Relaxed structures from a DFT study of one H2 molecule in organosilicate glass (SiCOH) with one methyl group to three Si (modelled as Si30C10O55H30)

They can include metastable forms, forms that only their symmetry keeps from distorting, and reference structures, such as a clean host or a free molecule. Many lattices were held, and may come from another functional. Learned potentials proposed many of the starting structures, and made any amorphous part.

A cell of the film with one added H2 (10 C, 32 H, 55 O and 30 Si atoms), relaxed in r2SCAN+rVV10:
127
Lattice="11.9512 -0.0943 0.067 -0.0942 12.1278 0.0674 0.0664 0.0679 11.9111" pbc="T T T"
O 2.627 5.84 0.118
Si 2.78 2.346 0.193
Si 9.549 11.711 0.298
O 2.999 10.608 0.412
O 8.786 3.579 0.613
Si 8.399 5.165 0.622
C 7.87 11.031 0.586
O 3.498 1.036 0.822
O 9.774 6.036 0.82
H 7.915 9.988 0.916
O 1.862 2.994 1.337
O 0.374 6.824 1.271
H 7.326 11.61 1.337
O 11.574 4.259 1.473
Si 2.772 11.781 1.504
O 10.523 11.502 1.599
Si 11.075 5.768 1.738
O 1.17 12.003 1.661
H 6.302 4.948 1.847
C 7.234 5.503 1.999
O 11.545 1.774 2.103
Si 0.48 3.203 2.115
H 6.989 6.568 2.054
Si 11.791 0.193 2.274
H 7.667 5.199 2.958
H 4.579 11.081 3.027
H 4.316 2.538 3.063
H 9.764 8.588 3.058
C 3.498 11.241 3.098
H 5.33 1.1 3.247
O 10.659 5.935 3.292
H 11.495 8.468 3.405
H 3.038 10.28 3.357
H 8.655 10.935 3.351
H 6.026 2.704 3.488
C 5.129 2.093 3.649
O 0.851 3.577 3.634
H 10.678 10.016 3.562
C 10.562 8.947 3.718
H 5.49 5.935 3.822
H 8.121 0.354 3.874
H 3.293 11.936 3.915
O 11.695 12.016 3.926
H 7.045 11.015 4.081
C 8.068 11.405 4.142
H 2.118 7.805 4.476
H 4.812 7.281 4.739
O 2.726 5.015 4.768
C 5.256 6.285 4.83
Si 10.582 5.654 4.885
Si 1.276 4.335 4.989
H 1.833 8.287 4.97
O 10.796 2.006 5.157
O 9.639 4.367 5.202
Si 11.42 0.514 5.3
O 0.136 5.43 5.348
Si 4.757 2.124 5.449
H 6.195 6.375 5.385
Si 10.203 8.571 5.477
O 9.955 6.953 5.622
Si 4.095 5.141 5.658
O 3.312 1.465 5.845
Si 8.747 11.062 5.824
O 8.31 2.191 5.928
O 4.752 3.679 5.921
Si 9.743 2.939 5.964
O 8.915 9.441 6.035
O 0.817 0.684 6.118
O 10.239 11.685 6.056
O 1.4 3.272 6.204
O 5.868 1.294 6.289
H 4.419 8.997 6.386
O 11.493 8.962 6.386
Si 1.911 1.782 6.586
Si 7.373 1.245 6.87
O 7.783 11.821 6.907
H 4.278 10.643 7.024
O 3.688 5.703 7.113
C 4.442 9.595 7.302
O 10.245 3.13 7.485
H 5.443 9.513 7.736
Si 0.061 9.158 7.834
O 1.675 9.218 7.792
O 1.269 5.975 8.129
H 5.855 6.692 8.087
O 2.064 1.699 8.194
H 7.618 6.555 8.243
O 7.442 1.84 8.356
Si 2.856 6.012 8.434
Si 3.145 9.043 8.471
O 11.425 10.374 8.637
C 6.687 6.729 8.794
O 11.489 7.786 8.752
Si 10.677 3.657 8.947
O 10.75 5.275 8.943
O 3.291 7.485 8.943
H 5.085 0.516 9.006
Si 0.021 6.4 9.082
H 4.143 1.988 9.228
H 6.736 7.736 9.218
O 0.208 3.231 9.268
Si 1.087 1.896 9.476
O 6.37 3.989 9.496
O 0.064 0.662 9.589
C 4.981 1.413 9.625
Si 6.542 2.37 9.611
O 3.191 4.945 9.603
O 3.211 9.898 9.852
O 9.621 3.162 10.042
Si 11.613 11.145 10.039
Si 6.522 5.485 10.131
H 4.737 1.079 10.636
O 0.522 6.399 10.62
O 1.967 1.996 10.816
O 0.876 10.61 10.824
O 10.267 11.037 10.916
O 7.412 2.077 10.959
Si 3.753 5.064 11.125
O 7.829 5.606 11.09
O 5.212 5.754 11.096
Si 2.274 9.891 11.168
Si 8.914 2.535 11.353
H 7.362 11.135 11.566
O 3.92 3.556 11.706
O 1.963 8.394 11.671
O 9.715 1.249 11.869
Si 1.413 6.902 11.873

A cell of the film with one added H2 (10 C, 32 H, 55 O and 30 Si atoms), relaxed in r2SCAN+rVV10:
127
Lattice="11.9512 -0.0943 0.067 -0.0942 12.1278 0.0674 0.0664 0.0679 11.9111" pbc="T T T"
O 2.63 5.837 0.118
Si 2.786 2.342 0.198
Si 9.556 11.706 0.315
O 3.009 10.603 0.402
O 8.778 3.573 0.602
Si 8.401 5.161 0.623
C 7.883 11.029 0.632
O 3.509 1.03 0.817
O 9.781 6.024 0.821
H 7.928 9.98 0.943
O 0.377 6.82 1.27
O 1.88 2.993 1.35
H 7.365 11.6 1.409
O 11.583 4.251 1.486
Si 2.791 11.772 1.5
O 10.542 11.501 1.606
Si 11.081 5.761 1.74
O 1.191 11.99 1.675
H 6.311 4.931 1.854
C 7.242 5.488 2.008
O 11.566 1.766 2.107
Si 0.496 3.199 2.124
H 6.992 6.551 2.073
Si 11.812 0.186 2.283
H 7.678 5.176 2.963
H 4.618 11.079 3.001
H 4.278 2.559 3.076
H 9.79 8.578 3.054
C 3.537 11.225 3.083
H 5.305 1.127 3.228
O 10.661 5.933 3.293
H 3.091 10.256 3.337
H 11.517 8.473 3.422
H 8.666 10.931 3.35
H 5.992 2.732 3.48
C 5.101 2.113 3.646
O 0.864 3.57 3.645
H 10.685 10.014 3.569
C 10.575 8.944 3.723
H 8.122 0.347 3.869
H 5.526 5.904 3.851
H 3.33 11.91 3.91
O 11.711 12.01 3.935
H 7.053 11.002 4.075
C 8.074 11.398 4.139
H 4.825 7.265 4.728
O 2.731 5.018 4.781
C 5.27 6.272 4.846
Si 10.583 5.65 4.886
Si 1.282 4.334 4.999
O 10.796 2 5.152
O 9.643 4.362 5.201
Si 11.424 0.51 5.305
O 0.139 5.43 5.347
H 6.198 6.376 5.419
Si 4.75 2.122 5.45
Si 10.203 8.565 5.48
O 9.952 6.947 5.621
Si 4.1 5.136 5.672
Si 8.751 11.057 5.82
O 3.308 1.461 5.854
O 8.311 2.188 5.927
O 4.752 3.672 5.938
Si 9.746 2.933 5.962
O 8.913 9.436 6.032
O 0.813 0.687 6.133
O 10.241 11.679 6.056
O 1.403 3.274 6.216
O 5.87 1.282 6.268
H 4.244 9.02 6.307
O 11.488 8.954 6.395
Si 1.909 1.781 6.599
Si 7.37 1.239 6.862
O 7.784 11.815 6.902
O 3.69 5.7 7.126
H 4.332 10.618 7.061
C 4.405 9.542 7.255
O 10.248 3.121 7.484
H 5.421 9.327 7.596
Si 0.046 9.149 7.845
O 1.658 9.21 7.816
O 1.261 5.965 8.13
H 5.861 6.703 8.09
O 2.063 1.698 8.206
O 7.43 1.828 8.35
H 7.626 6.587 8.255
Si 2.848 6.001 8.442
Si 3.135 9.026 8.47
O 11.405 10.364 8.647
C 6.689 6.748 8.801
O 11.473 7.773 8.757
H 4.974 0.65 8.887
Si 10.673 3.645 8.949
O 10.743 5.264 8.95
O 3.277 7.473 8.958
Si 0.014 6.389 9.086
H 6.723 7.755 9.229
H 6.851 10.804 9.196
H 4.119 2.13 9.305
O 0.203 3.223 9.277
Si 1.084 1.891 9.487
O 6.4 4.002 9.488
O 0.062 0.655 9.595
C 4.943 1.48 9.599
Si 6.539 2.379 9.602
O 3.183 4.93 9.607
H 6.253 10.644 9.612
O 3.227 9.889 9.846
O 9.611 3.144 10.036
Si 11.611 11.138 10.045
Si 6.53 5.496 10.131
H 4.73 1.055 10.583
O 0.522 6.391 10.622
O 1.959 1.996 10.83
O 0.885 10.605 10.816
O 10.27 11.031 10.932
O 7.402 2.065 10.951
Si 3.754 5.059 11.125
O 7.829 5.622 11.099
O 5.211 5.751 11.087
Si 2.283 9.884 11.161
Si 8.904 2.523 11.349
H 7.352 11.155 11.63
O 3.926 3.552 11.709
O 1.964 8.389 11.665
O 9.708 1.243 11.876
Si 1.415 6.897 11.871

A cell of the film with one added H2 (10 C, 32 H, 55 O and 30 Si atoms), relaxed in r2SCAN+rVV10:
127
Lattice="11.9512 -0.0943 0.067 -0.0942 12.1278 0.0674 0.0664 0.0679 11.9111" pbc="T T T"
O 2.621 5.838 0.107
Si 2.781 2.343 0.186
Si 9.56 11.715 0.287
O 3.004 10.595 0.424
O 8.788 3.571 0.605
Si 8.395 5.156 0.621
C 7.878 11.044 0.573
O 3.498 1.032 0.813
O 9.767 6.032 0.818
H 7.918 9.999 0.899
O 1.865 2.993 1.332
O 0.368 6.821 1.262
H 7.335 11.623 1.325
O 11.571 4.256 1.468
Si 2.776 11.778 1.505
O 10.528 11.507 1.593
Si 11.071 5.765 1.732
O 1.175 12 1.664
H 6.305 4.912 1.849
C 7.23 5.481 2
O 11.552 1.775 2.108
Si 0.485 3.206 2.111
H 6.969 6.542 2.052
Si 11.796 0.192 2.273
H 3.245 7.831 2.468
H 7.666 5.185 2.96
H 2.851 7.458 2.98
H 4.584 11.096 3.038
H 4.299 2.572 3.065
H 9.784 8.579 3.052
C 3.504 11.256 3.105
H 5.317 1.134 3.22
O 10.658 5.933 3.286
H 8.665 10.942 3.343
H 11.513 8.475 3.407
H 3.043 10.299 3.377
H 6.01 2.736 3.48
C 5.116 2.12 3.638
O 0.862 3.592 3.626
H 10.683 10.017 3.553
C 10.574 8.948 3.713
H 5.482 5.944 3.816
H 8.12 0.355 3.87
H 3.298 11.962 3.914
O 11.694 12.013 3.925
H 7.053 11.01 4.069
C 8.074 11.406 4.134
O 2.729 5.04 4.77
C 5.281 6.277 4.836
H 4.871 7.289 4.777
Si 10.583 5.658 4.88
Si 1.283 4.348 4.984
O 10.798 2.01 5.145
O 9.642 4.37 5.198
Si 11.421 0.517 5.296
O 0.139 5.439 5.341
Si 4.753 2.13 5.441
H 6.232 6.319 5.376
Si 10.211 8.574 5.473
O 9.957 6.957 5.616
Si 4.101 5.149 5.66
O 3.311 1.464 5.837
Si 8.751 11.064 5.818
O 8.312 2.194 5.918
O 4.743 3.681 5.923
Si 9.746 2.94 5.956
O 8.922 9.444 6.028
O 0.816 0.693 6.115
O 10.239 11.692 6.055
O 1.408 3.28 6.194
O 5.87 1.296 6.267
H 4.463 8.968 6.413
O 11.503 8.963 6.381
Si 1.913 1.788 6.579
Si 7.371 1.247 6.857
O 7.78 11.822 6.897
H 4.29 10.624 7.014
O 3.699 5.716 7.114
C 4.462 9.584 7.317
O 10.249 3.126 7.477
Si 0.075 9.158 7.827
O 1.688 9.212 7.789
H 5.456 9.523 7.769
O 1.274 5.977 8.123
H 5.864 6.684 8.079
O 2.068 1.709 8.188
H 7.626 6.536 8.241
O 7.436 1.842 8.342
Si 2.86 6.012 8.435
Si 3.154 9.039 8.477
O 11.442 10.375 8.632
O 11.495 7.788 8.744
C 6.694 6.717 8.788
Si 10.679 3.66 8.937
O 10.751 5.278 8.925
H 5.097 0.494 9.019
O 3.294 7.483 8.956
Si 0.024 6.4 9.073
H 4.147 1.964 9.22
H 6.749 7.726 9.209
O 0.21 3.237 9.264
Si 1.089 1.902 9.469
O 6.364 3.981 9.499
O 0.064 0.667 9.577
C 4.986 1.398 9.627
Si 6.543 2.362 9.607
O 3.19 4.938 9.598
O 3.219 9.899 9.855
O 9.62 3.17 10.031
Si 11.624 11.15 10.032
Si 6.519 5.479 10.129
H 4.741 1.075 10.641
O 0.517 6.394 10.613
O 1.966 1.998 10.81
O 0.889 10.628 10.825
O 7.422 2.065 10.947
O 10.278 11.035 10.909
Si 3.75 5.062 11.12
O 7.822 5.601 11.092
O 5.207 5.756 11.088
Si 2.278 9.892 11.169
Si 8.922 2.533 11.341
H 7.372 11.153 11.552
O 3.921 3.555 11.703
O 1.954 8.393 11.657
O 9.735 1.252 11.851
Si 1.408 6.9 11.864

A cell of the film with one added H2 (10 C, 32 H, 55 O and 30 Si atoms), relaxed in r2SCAN+rVV10:
127
Lattice="11.9512 -0.0943 0.067 -0.0942 12.1278 0.0674 0.0664 0.0679 11.9111" pbc="T T T"
O 2.63 5.834 0.099
Si 2.783 2.339 0.168
Si 9.551 11.708 0.276
O 2.999 10.598 0.393
O 8.785 3.572 0.586
Si 8.399 5.158 0.599
C 7.871 11.032 0.564
O 3.502 1.028 0.793
O 9.775 6.028 0.798
H 7.914 9.989 0.893
O 0.374 6.818 1.246
O 1.869 2.984 1.318
H 7.326 11.612 1.314
O 11.579 4.251 1.444
Si 2.776 11.775 1.481
O 10.527 11.499 1.575
O 1.175 11.998 1.642
Si 11.077 5.758 1.713
H 6.303 4.932 1.82
C 7.234 5.487 1.978
H 6.987 6.552 2.041
O 11.55 1.769 2.084
Si 0.485 3.198 2.091
Si 11.795 0.187 2.253
H 7.665 5.176 2.936
H 4.301 2.556 3.044
H 9.788 8.569 3.03
H 4.586 11.077 3.003
C 3.506 11.236 3.075
H 5.315 1.115 3.202
O 10.663 5.923 3.268
H 3.046 10.275 3.334
H 8.664 10.934 3.325
H 11.516 8.466 3.395
H 6.013 2.715 3.46
H 10.683 10.008 3.538
C 5.117 2.103 3.619
O 0.855 3.578 3.609
C 10.575 8.938 3.696
H 5.502 5.907 3.809
H 8.123 0.348 3.851
H 3.301 11.931 3.893
O 11.696 12.007 3.904
H 7.051 11.005 4.048
C 8.072 11.398 4.116
H 4.832 7.265 4.714
H 2.178 7.757 4.684
O 2.728 5.012 4.753
C 5.268 6.266 4.813
Si 10.584 5.645 4.862
Si 1.279 4.329 4.968
O 10.799 1.997 5.135
H 1.976 8.308 5.146
O 9.64 4.358 5.177
Si 11.421 0.504 5.278
O 0.137 5.422 5.328
Si 4.755 2.115 5.422
H 6.206 6.351 5.371
Si 10.205 8.562 5.454
Si 4.099 5.131 5.642
O 9.956 6.945 5.596
O 3.312 1.452 5.82
Si 8.748 11.053 5.798
O 8.312 2.181 5.902
Si 9.744 2.93 5.939
O 4.75 3.666 5.904
O 8.914 9.431 6.006
O 10.239 11.675 6.033
O 0.818 0.673 6.096
O 5.871 1.28 6.249
O 1.402 3.262 6.178
H 4.441 8.979 6.377
O 11.491 8.955 6.369
Si 1.912 1.771 6.562
Si 7.371 1.235 6.84
O 7.782 11.81 6.881
H 4.271 10.632 6.988
O 3.696 5.693 7.098
C 4.445 9.591 7.285
O 10.243 3.124 7.461
H 5.441 9.528 7.732
Si 0.06 9.152 7.816
O 1.673 9.218 7.774
O 1.27 5.969 8.104
H 5.856 6.694 8.067
O 2.066 1.692 8.17
H 7.619 6.544 8.216
O 7.435 1.832 8.325
Si 2.857 6.007 8.414
Si 3.144 9.04 8.45
O 11.422 10.367 8.617
O 11.491 7.78 8.733
C 6.691 6.725 8.771
Si 10.678 3.651 8.922
O 10.751 5.269 8.918
O 3.289 7.482 8.921
H 5.059 0.535 8.959
Si 0.024 6.392 9.06
H 4.138 2.013 9.224
O 0.209 3.224 9.241
H 6.75 7.733 9.194
Si 1.088 1.891 9.452
O 6.377 3.986 9.472
O 0.066 0.655 9.566
C 4.974 1.421 9.598
Si 6.542 2.366 9.584
O 3.188 4.941 9.585
O 3.212 9.895 9.831
O 9.621 3.156 10.015
Si 11.614 11.14 10.018
Si 6.525 5.482 10.108
H 4.74 1.07 10.606
O 0.526 6.387 10.597
O 1.967 1.995 10.793
O 0.877 10.606 10.804
O 7.414 2.066 10.929
O 10.268 11.032 10.895
Si 3.755 5.06 11.105
O 7.83 5.604 11.069
O 5.213 5.749 11.071
Si 2.274 9.885 11.147
Si 8.915 2.529 11.326
H 7.366 11.137 11.542
O 1.961 8.386 11.645
O 3.924 3.551 11.685
O 9.721 1.246 11.843
Si 1.415 6.894 11.85

A cell of the film with one added H2 (10 C, 32 H, 55 O and 30 Si atoms), relaxed in r2SCAN+rVV10:
127
Lattice="11.9512 -0.0943 0.067 -0.0942 12.1278 0.0674 0.0664 0.0679 11.9111" pbc="T T T"
Si 2.825 2.366 0.237
O 2.658 5.858 0.154
Si 9.607 11.729 0.334
O 3.054 10.637 0.446
C 7.929 11.047 0.619
O 8.82 3.584 0.662
Si 8.43 5.169 0.676
O 3.545 1.06 0.872
O 9.803 6.044 0.867
H 7.975 10.008 0.96
O 0.406 6.836 1.31
O 1.903 3.016 1.375
H 7.378 11.634 1.36
O 11.606 4.271 1.511
Si 2.825 11.799 1.548
O 10.58 11.517 1.636
O 1.224 12.017 1.716
Si 11.108 5.78 1.779
H 6.336 4.949 1.905
O 11.595 1.789 2.15
C 7.27 5.501 2.057
H 7.027 6.567 2.117
Si 0.522 3.223 2.155
Si 11.842 0.207 2.32
H 7.704 5.193 3.014
H 4.372 2.555 3.09
H 9.811 8.594 3.09
H 4.635 11.083 3.062
C 3.556 11.248 3.137
H 5.374 1.11 3.278
O 10.694 5.947 3.333
H 11.542 8.493 3.437
H 3.092 10.287 3.391
H 8.708 10.968 3.389
H 6.081 2.709 3.517
H 10.709 10.035 3.581
C 5.179 2.105 3.679
O 0.895 3.609 3.67
C 10.604 8.966 3.746
H 8.176 0.387 3.914
H 5.561 5.967 3.886
H 3.355 11.939 3.959
O 11.735 12.033 3.973
H 7.097 11.05 4.116
C 8.121 11.438 4.18
O 2.767 5.057 4.803
H 4.83 7.312 4.761
Si 10.623 5.678 4.929
C 5.293 6.328 4.881
Si 1.321 4.369 5.025
O 10.84 2.032 5.198
Si 11.465 0.54 5.345
O 9.683 4.393 5.256
O 0.18 5.461 5.387
Si 4.803 2.147 5.477
H 6.216 6.447 5.458
Si 10.252 8.598 5.51
Si 4.137 5.169 5.694
O 10 6.982 5.66
O 3.356 1.493 5.876
O 4.8 3.706 5.933
Si 8.795 11.09 5.864
O 8.355 2.215 5.975
Si 9.789 2.962 6.011
O 8.965 9.469 6.069
O 10.283 11.717 6.107
O 0.862 0.716 6.161
O 1.45 3.304 6.237
O 5.91 1.321 6.325
O 11.547 8.996 6.408
H 4.513 8.98 6.455
Si 1.958 1.814 6.622
Si 7.413 1.267 6.91
O 7.822 11.842 6.944
H 4.346 10.633 7.066
O 3.73 5.705 7.159
C 4.51 9.591 7.363
O 10.293 3.145 7.533
O 1.732 9.23 7.822
H 5.501 9.521 7.821
Si 0.118 9.177 7.857
H 5.907 6.672 8.117
O 2.117 1.741 8.23
O 1.308 5.976 8.17
H 7.671 6.562 8.298
O 7.479 1.856 8.398
Si 2.894 6.015 8.478
Si 3.194 9.046 8.514
O 11.485 10.388 8.673
C 6.73 6.727 8.834
O 11.536 7.8 8.758
Si 10.72 3.676 8.995
O 10.788 5.295 8.989
O 3.327 7.489 8.99
H 5.128 0.517 9.058
Si 0.062 6.42 9.116
H 4.187 1.988 9.285
O 0.251 3.253 9.321
H 6.761 7.739 9.251
Si 1.14 1.922 9.515
O 0.124 0.68 9.615
O 6.403 3.993 9.555
O 3.226 4.949 9.648
C 5.025 1.413 9.679
Si 6.584 2.375 9.661
O 3.256 9.902 9.895
O 9.66 3.184 10.088
Si 11.672 11.166 10.07
Si 6.557 5.494 10.179
H 9.211 8.681 10.597
H 4.786 1.078 10.691
O 0.559 6.44 10.655
H 9.107 7.979 10.825
O 2.019 2.015 10.856
O 0.929 10.634 10.866
O 10.324 11.066 10.947
O 7.462 2.076 11.002
O 7.858 5.612 11.146
O 5.244 5.778 11.135
Si 3.789 5.083 11.168
Si 2.323 9.909 11.214
Si 8.96 2.547 11.397
H 7.428 11.138 11.594
O 2.003 8.419 11.732
O 3.966 3.577 11.756
O 9.775 1.268 11.909
Si 1.448 6.926 11.914

A cell of the film with one added H2 (10 C, 32 H, 55 O and 30 Si atoms), relaxed in r2SCAN+rVV10:
127
Lattice="11.9512 -0.0943 0.067 -0.0942 12.1278 0.0674 0.0664 0.0679 11.9111" pbc="T T T"
Si 2.825 2.362 0.241
O 2.662 5.855 0.165
Si 9.608 11.731 0.336
O 3.047 10.626 0.458
C 7.928 11.053 0.623
O 8.831 3.587 0.659
Si 8.436 5.17 0.677
O 3.545 1.054 0.872
O 9.807 6.049 0.87
H 7.975 10.013 0.962
O 0.405 6.845 1.307
O 1.905 3.011 1.383
H 7.38 11.638 1.366
O 11.615 4.277 1.517
O 10.577 11.522 1.639
Si 2.821 11.797 1.552
O 1.221 12.022 1.716
Si 11.113 5.785 1.782
H 6.345 4.934 1.907
C 7.275 5.492 2.06
H 7.024 6.555 2.125
O 11.592 1.793 2.155
Si 0.525 3.225 2.161
Si 11.84 0.212 2.323
H 7.711 5.182 3.016
H 4.365 2.547 3.095
H 9.8 8.599 3.104
H 4.628 11.084 3.072
C 3.549 11.249 3.144
H 5.375 1.107 3.283
O 10.699 5.953 3.337
H 11.533 8.496 3.443
H 3.083 10.29 3.4
H 8.707 10.964 3.399
H 6.075 2.71 3.518
H 10.703 10.038 3.593
C 5.177 2.102 3.682
O 0.898 3.608 3.677
C 10.597 8.969 3.757
H 8.171 0.38 3.928
H 5.528 5.975 3.866
H 3.348 11.943 3.965
O 11.735 12.033 3.975
H 7.097 11.039 4.129
C 8.119 11.43 4.192
O 2.769 5.052 4.817
H 4.835 7.315 4.779
Si 10.625 5.678 4.931
C 5.293 6.324 4.873
Si 1.322 4.366 5.033
O 10.84 2.03 5.199
Si 11.466 0.538 5.348
O 9.685 4.392 5.253
O 0.181 5.46 5.392
H 6.231 6.427 5.426
Si 4.806 2.145 5.482
Si 10.251 8.597 5.521
Si 4.143 5.166 5.699
O 10.001 6.98 5.667
O 3.358 1.494 5.883
O 4.808 3.704 5.937
Si 8.797 11.086 5.875
O 8.356 2.214 5.976
Si 9.79 2.961 6.01
O 8.967 9.466 6.089
O 10.286 11.713 6.112
O 0.864 0.713 6.163
O 1.447 3.301 6.245
O 5.913 1.317 6.327
O 11.551 8.99 6.415
H 4.52 8.993 6.457
Si 1.959 1.811 6.627
Si 7.415 1.268 6.914
O 7.826 11.844 6.954
H 4.354 10.644 7.073
O 3.747 5.706 7.166
C 4.517 9.601 7.367
O 10.295 3.145 7.531
O 1.739 9.24 7.823
H 5.508 9.529 7.824
Si 0.125 9.177 7.861
H 5.906 6.654 8.115
O 2.117 1.734 8.236
O 1.321 5.974 8.168
H 7.67 6.587 8.318
O 7.48 1.863 8.399
Si 2.906 6.019 8.481
Si 3.2 9.054 8.517
O 11.484 10.385 8.677
C 6.718 6.73 8.842
O 11.555 7.799 8.767
Si 10.724 3.677 8.992
O 10.797 5.296 8.982
O 3.332 7.495 8.989
H 5.135 0.516 9.063
Si 0.074 6.415 9.115
H 4.189 1.985 9.285
O 0.253 3.251 9.321
H 6.718 7.743 9.256
Si 1.139 1.919 9.519
O 0.121 0.679 9.619
O 6.403 3.996 9.563
C 5.029 1.413 9.682
Si 6.585 2.378 9.665
O 3.236 4.956 9.655
O 3.261 9.908 9.899
O 9.662 3.188 10.084
Si 11.671 11.164 10.074
Si 6.557 5.496 10.187
H 9.136 8.69 10.344
H 9.03 7.993 10.586
H 4.788 1.079 10.694
O 0.568 6.424 10.655
O 2.016 2.014 10.861
O 0.93 10.633 10.868
O 7.466 2.078 11.004
O 10.324 11.06 10.951
O 7.863 5.618 11.149
Si 3.793 5.081 11.178
O 5.249 5.776 11.15
Si 2.323 9.907 11.215
Si 8.966 2.549 11.395
H 7.425 11.145 11.599
O 2.005 8.413 11.72
O 3.966 3.573 11.76
O 9.781 1.269 11.903
Si 1.451 6.921 11.915

A cell of the film with one added H2 (10 C, 32 H, 55 O and 30 Si atoms), relaxed in r2SCAN+rVV10:
127
Lattice="12.0529 -0.1665 0.149 -0.1665 11.8521 0.194 0.1479 0.1981 12.4905" pbc="T T T"
O 10.369 0.078 0.236
O 3.802 9.124 0.538
C 8.362 9.457 0.541
H 2.936 3.966 0.557
H 9.439 9.625 0.58
O 4.229 1.156 0.666
Si 2.651 1.551 0.757
Si 8.74 5.382 0.757
H 7.878 10.308 1.024
O 6.66 2.085 1.148
O 5.677 7.347 1.124
H 8.127 8.566 1.127
C 2.396 3.304 1.243
H 1.334 3.569 1.209
H 10.265 7.25 1.215
O 9.315 2.15 1.43
Si 10.107 0.766 1.672
Si 5.459 1.15 1.688
O 7.927 4.335 1.705
H 2.807 6.336 1.675
Si 4.415 8.191 1.724
O 1.907 0.534 1.815
C 9.722 6.512 1.812
Si 7.906 2.753 1.945
O 5.856 11.497 2.119
H 2.768 3.491 2.256
H 10.454 5.908 2.357
C 3.156 7.053 2.424
O 11.483 1.078 2.468
H 9.11 7.043 2.548
O 9.009 11.613 2.704
H 2.29 7.613 2.79
Si 0.727 0.465 2.923
O 4.985 9.13 2.929
O 4.921 1.712 3.123
H 11.717 7.73 3.165
H 3.576 6.488 3.262
Si 5.718 10.477 3.382
O 0.114 10.791 3.44
O 7.755 2.414 3.506
O 7.208 10.15 3.94
Si 8.592 10.975 4.125
C 11.722 7.914 4.241
O 1.206 1.167 4.293
H 0.66 7.822 4.48
O 4.869 11.253 4.541
Si 4.93 1.013 4.594
Si 11.355 9.666 4.636
O 9.75 9.969 4.593
H 10.991 7.244 4.704
O 8.557 0.354 4.977
Si 7.762 1.774 4.978
O 3.613 1.449 5.373
O 6.224 1.526 5.428
H 6.288 7.801 5.459
H 1.71 3.931 5.591
Si 2.017 1.49 5.663
O 8.493 2.838 5.924
H 6.879 6.198 5.933
H 5.145 6.558 5.998
O 11.827 9.994 6.149
C 6.144 6.976 6.164
C 1.492 3.126 6.3
H 0.413 3.122 6.491
O 1.747 0.353 6.782
H 11.963 6.658 7.017
H 2.001 3.344 7.244
Si 8.914 3.228 7.423
O 9.712 4.632 7.403
H 0.74 5.447 7.615
Si 11.326 10.11 7.676
H 4.608 2.305 7.77
C 0.045 6.27 7.801
Si 6.332 7.554 7.897
O 3.206 10.305 7.944
O 10.487 11.471 7.885
O 9.868 2.059 8.028
O 10.388 8.851 8.03
O 7.779 8.288 8.078
O 5.18 8.64 8.249
Si 1.924 11.247 8.216
O 8.093 0.078 8.287
O 7.572 3.332 8.316
H 4.296 2.144 8.428
H 3.617 4.739 8.352
Si 9.634 0.532 8.519
H 0.503 6.95 8.526
O 0.609 10.31 8.455
Si 10.493 5.474 8.578
O 6.22 6.295 8.929
Si 9.171 8.218 8.889
Si 4.463 9.917 8.9
O 5.438 11.209 8.947
O 9.543 6.667 9.138
H 3.11 6.22 9.181
C 3.588 5.245 9.322
O 2.417 0.275 9.353
Si 6.753 11.846 9.62
O 10.7 4.45 9.813
Si 7.169 3.01 9.857
O 6.642 1.488 9.986
H 2.963 4.647 9.993
Si 5.295 5.45 9.969
O 9.855 0.45 10.122
O 5.991 4.012 10.274
O 9.046 9.046 10.273
O 3.942 9.543 10.382
O 0.223 0.326 10.688
H 1.283 8.006 10.684
O 8.496 3.214 10.771
O 7.225 10.919 10.845
Si 1.817 0.245 10.858
Si 10.007 3.73 11.074
O 6.675 8.414 11.239
Si 10.908 0.859 11.27
Si 7.878 9.517 11.32
O 10.975 2.47 11.403
O 5.257 6.231 11.406
H 2.489 7.004 11.517
C 1.912 7.932 11.578
O 2.258 1.525 11.732
Si 3.011 9.405 11.701
O 2.094 10.747 11.813
Si 6.382 7.116 12.158
O 9.935 4.775 12.298
O 7.779 6.319 12.323
H 1.247 7.867 12.445
